Relaxed surfaces of ScGe (Cmcm)

Miller indices refer to the conventional cell with roughly a = 4.0 Å, b = 10.1 Å, c = 3.8 Å. A slab's termination, or an adsorbate's site, needn't be the most stable one. Unless it was free, the lattice is the bulk crystal's, which may come from another functional.

A (010) slab with H added as an adsorbate (Ge8HSc8), relaxed in RPBE with the first 8 atoms held:
17
Lattice="3.8187 4.0668 0 -3.8187 4.0668 0 0 0 22.7948" pbc="T T F"
Sc -2.864 4.067 6.346
Sc 0.955 4.067 6.346
Ge -0.955 2.033 6.526
Ge -0.955 6.1 6.526
Ge 0.955 2.033 8.505
Ge 0.955 6.1 8.505
Sc -0.955 4.067 8.983
Sc 2.864 4.067 8.983
Sc 0.955 2.033 11.323
Sc 0.955 6.1 11.323
Ge 2.864 4.067 11.741
Ge -0.955 4.067 11.79
Ge -3.127 4.067 13.722
Ge 1.218 4.067 13.722
Sc -0.955 2.291 14.061
Sc -0.955 5.843 14.061
H -0.955 4.067 15.13

A (010) slab with H added as an adsorbate (Ge8HSc8), relaxed in RPBE with the first 8 atoms held:
17
Lattice="3.8187 4.0668 0 -3.8187 4.0668 0 0 0 22.7948" pbc="T T F"
Sc -2.864 4.067 6.346
Sc 0.955 4.067 6.346
Ge -0.955 2.033 6.526
Ge -0.955 6.1 6.526
Ge 0.955 2.033 8.505
Ge 0.955 6.1 8.505
Sc -0.955 4.067 8.983
Sc 2.864 4.067 8.983
Sc 0.954 2.035 11.324
Sc 0.955 6.102 11.318
Ge -0.955 4.069 11.792
Ge 2.864 4.069 11.792
Ge -2.865 3.938 13.635
Ge 0.954 4.2 13.635
Sc -0.714 2.035 14.117
Sc -1.198 6.102 14.118
H 0.954 2.035 15.366

A (010) slab with OH added as an adsorbate (Ge8HOSc8), relaxed in RPBE with the first 8 atoms held:
18
Lattice="3.8187 4.0668 0 -3.8187 4.0668 0 0 0 22.7948" pbc="T T F"
Sc -2.864 4.067 6.346
Sc 0.955 4.067 6.346
Ge -0.955 2.033 6.526
Ge -0.955 6.1 6.526
Ge 0.955 2.033 8.505
Ge 0.955 6.1 8.505
Sc -0.955 4.067 8.983
Sc 2.864 4.067 8.983
Sc 0.957 2.033 11.308
Sc 0.953 6.1 11.308
Ge -0.955 4.074 11.8
Ge 2.864 4.06 11.8
Ge -2.864 4.067 13.654
Ge 0.955 4.067 13.654
Sc -0.954 2.033 13.964
Sc -0.956 6.1 14.291
O -0.967 6.1 16.181
H -1.044 6.1 17.14

A (010) slab with OH added as an adsorbate (Ge8HOSc8), relaxed in RPBE with the first 8 atoms held:
18
Lattice="3.8187 4.0668 0 -3.8187 4.0668 0 0 0 22.7948" pbc="T T F"
Sc -2.864 4.067 6.346
Sc 0.955 4.067 6.346
Ge -0.955 2.033 6.526
Ge -0.955 6.1 6.526
Ge 0.955 2.033 8.505
Ge 0.955 6.1 8.505
Sc -0.955 4.067 8.983
Sc 2.864 4.067 8.983
Sc 0.974 2.019 11.337
Sc 0.974 6.114 11.337
Ge 2.863 4.067 11.679
Ge -0.924 4.066 11.828
Ge -3.189 4.066 13.644
Ge 1.383 4.066 13.744
Sc -0.882 2.409 14.185
Sc -0.882 5.723 14.185
O -0.966 4.066 15.63
H -1.786 4.067 16.156
